Relaxed point defects in Zr3Sn (Pm-3m)

Each is one defect in a periodic cell, named by the atoms that it adds and removes. Nearby atoms may have rearranged, and its site needn't be the most stable one. Unless it was free, the lattice is the bulk crystal's, which may come from another functional.

One Zr vacancy (Sn12Zr35), relaxed in r2SCAN:
47
Lattice="4.4678 8.9356 4.4678 -4.4678 -13.4034 -17.8712 -17.8712 -13.4034 -4.4678" pbc="T T T"
Zr -15.67 -20.117 -17.898
Sn -13.403 -17.871 -17.871
Zr -11.136 -15.625 -17.844
Zr -15.749 -17.855 -15.662
Zr -13.45 -15.654 -15.662
Zr -11.17 -13.403 -15.637
Zr -8.889 -11.153 -15.613
Sn -17.858 -17.9 -13.37
Zr -15.729 -15.657 -13.437
Sn -13.452 -13.433 -13.441
Sn -8.896 -13.375 -13.425
Zr -6.593 -11.164 -13.42
Sn -4.451 -8.918 -13.369
Zr -2.234 -6.702 -13.403
Zr -11.188 -13.418 -11.212
Zr -13.411 -11.227 -11.18
Zr -8.949 -11.153 -11.208
Zr -6.684 -8.931 -11.176
Zr -4.4 -6.68 -11.152
Zr -2.113 -4.419 -11.158
Zr -17.868 -15.658 -11.109
Zr -15.614 -13.447 -11.147
Sn -8.977 -8.917 -8.969
Zr -6.696 -6.688 -8.984
Zr -15.609 -11.181 -8.933
Zr -11.17 -11.17 -8.936
Zr -4.471 -6.682 -6.762
Zr -15.656 -13.408 -6.696
Zr -13.39 -11.186 -6.664
Zr -11.151 -8.921 -6.659
Zr -8.936 -6.702 -6.702
Zr -2.234 -4.468 -6.702
Zr -15.746 -11.175 -4.452
Sn -4.481 -4.439 -4.502
Zr -2.262 -2.223 -4.47
Sn 0 0 -4.468
Sn -13.443 -8.964 -4.446
Zr -11.175 -6.716 -4.419
Sn -8.894 -4.487 -4.435
Zr -13.471 -6.724 -2.251
Zr -2.257 0.044 -2.257
Zr -6.59 -4.484 -2.209
Zr -4.46 -2.176 -2.224
Sn -4.42 0.03 0.037
Sn -0.017 -0.018 -0.034
Zr -2.142 2.253 0.034
Zr 2.113 4.419 2.223

One Sn vacancy (Sn11Zr36), relaxed in r2SCAN:
47
Lattice="4.4678 8.9356 4.4678 -4.4678 -13.4034 -17.8712 -17.8712 -13.4034 -4.4678" pbc="T T T"
Sn -13.45 -17.865 -17.868
Zr -15.604 -17.866 -15.604
Zr -13.401 -15.617 -15.628
Zr -11.158 -13.398 -15.639
Zr -6.74 -13.403 -15.599
Zr -4.474 -11.135 -15.603
Sn -17.868 -17.865 -13.45
Zr -15.628 -15.617 -13.401
Sn -8.938 -13.403 -13.401
Sn -13.403 -13.35 -13.403
Zr -11.139 -11.196 -13.404
Zr -6.718 -11.163 -13.399
Sn -4.481 -8.936 -13.39
Zr -2.268 -6.737 -13.398
Zr -15.639 -13.398 -11.158
Zr -11.17 -13.403 -11.17
Zr -8.94 -11.182 -11.16
Zr -6.715 -8.936 -11.156
Zr -4.473 -6.708 -11.154
Zr -13.404 -11.196 -11.139
Sn -13.401 -13.403 -8.938
Zr -11.16 -11.182 -8.94
Sn -8.936 -8.936 -8.936
Zr -6.711 -6.689 -8.931
Zr -2.234 -6.702 -8.936
Zr -15.599 -13.403 -6.74
Zr -13.399 -11.163 -6.718
Zr -11.156 -8.936 -6.715
Zr -8.931 -6.689 -6.711
Zr -4.467 -6.675 -6.732
Zr -2.232 -4.474 -6.713
Zr 0 -2.234 -6.702
Zr -15.603 -11.135 -4.474
Sn -13.39 -8.936 -4.481
Zr -11.154 -6.708 -4.473
Zr -6.732 -6.675 -4.467
Sn -4.468 -4.522 -4.468
Zr -2.243 -2.254 -4.47
Sn -0.003 -0.006 -4.422
Zr -13.398 -6.737 -2.268
Zr -2.267 -0.005 -2.267
Zr -8.936 -6.702 -2.234
Zr -6.713 -4.474 -2.232
Zr -4.47 -2.254 -2.243
Zr -6.702 -2.234 0
Sn -4.422 -0.006 -0.003
Zr 2.234 4.468 2.234
